Relaxed point defects in IrSi (Pnma)

Each is one defect in a periodic cell, named by the atoms that it adds and removes. Nearby atoms may have rearranged, and its site needn't be the most stable one. Unless it was free, the lattice is the bulk crystal's, which may come from another functional.

Rh in place of one Ir atom (Ir31RhSi32), relaxed in r2SCAN:
64
Lattice="5.5415 -6.5006 6.2722 -5.5415 -6.5006 6.2722 -5.5415 -6.5006 -6.2722" pbc="T T T"
Si -4.54 -8.953 -2.739
Si -4.525 -5.682 -2.727
Ir -8.319 -10.573 -1.851
Ir -2.768 -7.343 -1.851
Ir -2.781 -10.594 -1.846
Ir -2.766 -4.031 -1.846
Ir -5.551 -10.592 -1.285
Ir -5.537 -7.322 -1.297
Si -7.31 -12.185 -0.374
Si -1.753 -12.184 -0.363
Si -1.762 -8.958 -0.393
Si -7.298 -8.945 -0.396
Si -1.761 -5.689 -0.425
Si -1.763 -2.413 -0.392
Si -3.783 -10.567 0.402
Si -3.765 -7.317 0.386
Ir -5.534 -12.182 1.305
Rh 0.012 -12.176 1.298
Ir -5.528 -8.913 1.288
Ir 0.012 -8.923 1.292
Ir 0.009 -5.7 1.271
Ir 0.008 -2.444 1.293
Ir -2.76 -8.943 1.848
Ir -2.761 -5.694 1.835
Ir -8.31 -12.174 1.861
Ir -2.751 -12.178 1.87
Si -6.538 -13.824 2.737
Si -0.995 -13.801 2.732
Si -0.996 -10.564 2.74
Si -6.535 -10.547 2.744
Si -1.013 -7.309 2.744
Si -1.008 -4.07 2.732
Si -4.527 -15.455 3.524
Si -4.526 -8.918 3.533
Si 1.01 -8.92 3.533
Si -4.529 -5.685 3.522
Si 1.007 -5.69 3.511
Si -4.541 -12.187 3.559
Ir -2.768 -13.833 4.422
Ir -2.769 -10.543 4.429
Ir -2.778 -7.296 4.43
Ir 2.762 -7.276 4.429
Ir -5.549 -17.076 4.996
Ir -5.541 -13.853 4.978
Ir -5.54 -10.525 4.983
Ir 0.004 -10.54 4.979
Ir -5.548 -7.29 5
Ir -0.01 -7.291 4.992
Si -1.759 -12.187 5.857
Si -1.765 -8.928 5.882
Si -3.778 -17.056 6.68
Si -3.769 -13.817 6.653
Si -3.771 -10.563 6.663
Si 1.779 -10.56 6.663
Si -3.777 -7.309 6.69
Si 1.761 -7.301 6.681
Ir 0.012 -12.189 7.552
Ir 0.01 -8.96 7.561
Ir -2.755 -15.423 8.124
Ir -2.761 -12.197 8.106
Ir -2.761 -8.951 8.125
Ir 2.78 -8.929 8.116
Si -1.006 -13.8 9.02
Si -1.01 -10.575 9.014

Rh in place of one Si atom (Ir32RhSi31), relaxed in r2SCAN:
64
Lattice="5.5415 -6.5006 6.2722 -5.5415 -6.5006 6.2722 -5.5415 -6.5006 -6.2722" pbc="T T T"
Si -4.53 -8.938 -2.767
Rh -4.609 -5.688 -2.642
Ir -2.765 -10.554 -1.919
Ir -8.326 -10.495 -1.927
Ir -2.813 -7.537 -1.728
Ir -2.813 -3.839 -1.728
Ir -5.554 -10.583 -1.347
Ir -5.577 -7.573 -1.101
Si -7.308 -12.189 -0.509
Si -1.695 -12.189 -0.512
Si -7.34 -8.985 -0.366
Si -1.916 -5.688 -0.443
Si -1.724 -9.02 -0.325
Si -1.724 -2.356 -0.325
Si -3.768 -10.641 0.308
Si -3.775 -7.433 0.535
Ir 0.061 -12.189 1.095
Ir -5.501 -12.189 1.283
Ir -5.527 -9.189 1.304
Ir 0.023 -9.139 1.321
Ir -0.059 -5.688 1.28
Ir 0.023 -2.237 1.321
Ir -8.286 -12.189 1.749
Ir -2.699 -12.189 1.821
Ir -2.821 -5.688 1.833
Ir -2.733 -9.165 1.877
Si -1.018 -7.376 2.644
Si -1.018 -4 2.644
Si -6.622 -13.721 2.839
Si -6.622 -10.657 2.839
Si -0.924 -13.651 2.873
Si -0.924 -10.727 2.873
Si -4.536 -15.319 3.514
Si -4.478 -12.189 3.541
Si -4.536 -9.059 3.514
Si 1.011 -8.939 3.505
Si -4.582 -5.688 3.547
Si 0.977 -5.688 3.453
Ir -2.785 -7.382 4.345
Ir 2.776 -7.322 4.353
Ir -2.761 -13.777 4.466
Ir -2.761 -10.601 4.466
Ir -5.535 -16.948 4.903
Ir -5.535 -7.429 4.903
Ir -0.013 -7.293 4.926
Ir -5.568 -13.738 5.04
Ir -5.568 -10.64 5.04
Ir -0.036 -10.304 5.171
Si -1.688 -12.189 5.902
Si -1.798 -8.891 5.906
Si -3.783 -17.088 6.552
Si -3.783 -7.289 6.552
Si 1.773 -7.235 6.581
Si -3.779 -13.844 6.731
Si -3.779 -10.533 6.731
Si 1.766 -10.444 6.807
Ir -0.006 -12.189 7.568
Ir 0.015 -8.688 7.576
Ir -2.761 -15.608 8.118
Ir -2.781 -12.189 8.098
Ir -2.761 -8.769 8.118
Ir 2.809 -8.712 8.149
Si -0.979 -13.906 8.916
Si -0.979 -10.471 8.916
